Relaxed surfaces of HfSiGe (Cmcm)

Miller indices refer to the conventional cell with roughly a = 3.7 Å, b = 14.9 Å, c = 3.7 Å. A slab's termination, or an adsorbate's site, needn't be the most stable one. Unless it was free, the lattice is the bulk crystal's, which may come from another functional.

A (010) slab (2 Ge, 2 Hf and 2 Si atoms), relaxed in r2SCAN:
6
Lattice="3.6903 0 0 0 3.7104 0 0 0 20.6922" pbc="T T F"
Ge 0.923 0 7.639
Hf 2.768 1.855 8.25
Si 2.768 0 10.344
Si 0.923 1.855 10.348
Hf 0.923 0 12.442
Ge 2.768 1.855 13.053

A (010) slab with H added as an adsorbate (4 Ge, 1 H, 4 Hf and 4 Si atoms), relaxed in r2SCAN with the first 8 atoms held:
13
Lattice="3.6903 3.7104 0 -3.6903 3.7104 0 0 0 20.6922" pbc="T T F"
Ge -2.768 3.71 6.389
Ge 0.923 3.71 6.389
Hf -0.923 1.855 7
Hf -0.923 5.566 7
Si 0.923 1.855 9.098
Si -0.923 3.71 9.094
Si 2.768 3.71 9.094
Si 0.923 5.566 9.098
Hf -2.768 3.71 11.197
Hf 0.923 3.71 11.197
Ge -0.923 1.855 11.753
Ge -0.923 5.566 12.294
H -0.923 5.566 13.847

A (010) slab with H added as an adsorbate (4 Ge, 1 H, 4 Hf and 4 Si atoms), relaxed in r2SCAN with the first 8 atoms held:
13
Lattice="3.6903 3.7104 0 -3.6903 3.7104 0 0 0 20.6922" pbc="T T F"
Ge -2.768 3.71 6.389
Ge 0.923 3.71 6.389
Hf -0.923 1.855 7
Hf -0.923 5.566 7
Si 0.923 1.855 9.098
Si -0.923 3.71 9.094
Si 2.768 3.71 9.094
Si 0.923 5.566 9.098
Hf 0.881 3.668 11.155
Hf -2.82 3.655 11.265
Ge -0.966 1.809 11.736
Ge -0.926 5.562 12.009
H 0.045 6.532 13.016

A (010) slab with OH added as an adsorbate (4 Ge, 1 H, 4 Hf, 1 O and 4 Si atoms), relaxed in r2SCAN with the first 8 atoms held:
14
Lattice="3.6903 3.7104 0 -3.6903 3.7104 0 0 0 20.6922" pbc="T T F"
Ge -2.768 3.71 6.389
Ge 0.923 3.71 6.389
Hf -0.923 1.855 7
Hf -0.923 5.566 7
Si 0.923 1.855 9.098
Si -0.923 3.71 9.094
Si 2.768 3.71 9.094
Si 0.923 5.566 9.098
Hf 0.905 3.71 11.167
Hf -2.803 3.71 11.556
Ge -0.949 1.862 11.702
Ge -0.949 5.559 11.702
O -2.791 3.71 13.527
H -3.467 3.71 14.204

A (010) slab with OH added as an adsorbate (4 Ge, 1 H, 4 Hf, 1 O and 4 Si atoms), relaxed in r2SCAN with the first 8 atoms held:
14
Lattice="3.6903 3.7104 0 -3.6903 3.7104 0 0 0 20.6922" pbc="T T F"
Ge -2.768 3.71 6.389
Ge 0.923 3.71 6.389
Hf -0.923 1.855 7
Hf -0.923 5.566 7
Si 0.923 1.855 9.098
Si -0.923 3.71 9.094
Si 2.768 3.71 9.094
Si 0.923 5.566 9.098
Hf 0.862 3.65 11.16
Hf -2.815 3.665 11.286
Ge -0.989 1.786 11.699
Ge -0.938 5.564 12.023
O 0.077 6.677 13.34
H 0.709 6.137 13.83

A (010) slab (4 Ge, 4 Hf and 4 Si atoms), relaxed in r2SCAN with the first 8 atoms held:
12
Lattice="3.6903 3.7104 0 -3.6903 3.7104 0 0 0 20.6922" pbc="T T F"
Ge -2.768 3.71 6.389
Ge 0.923 3.71 6.389
Hf -0.923 1.855 7
Hf -0.923 5.566 7
Si 0.923 1.855 9.098
Si -0.923 3.71 9.094
Si 2.768 3.71 9.094
Si 0.923 5.566 9.098
Hf -2.767 3.71 11.196
Hf 0.921 3.71 11.196
Ge -0.923 1.854 11.805
Ge -0.923 5.567 11.805
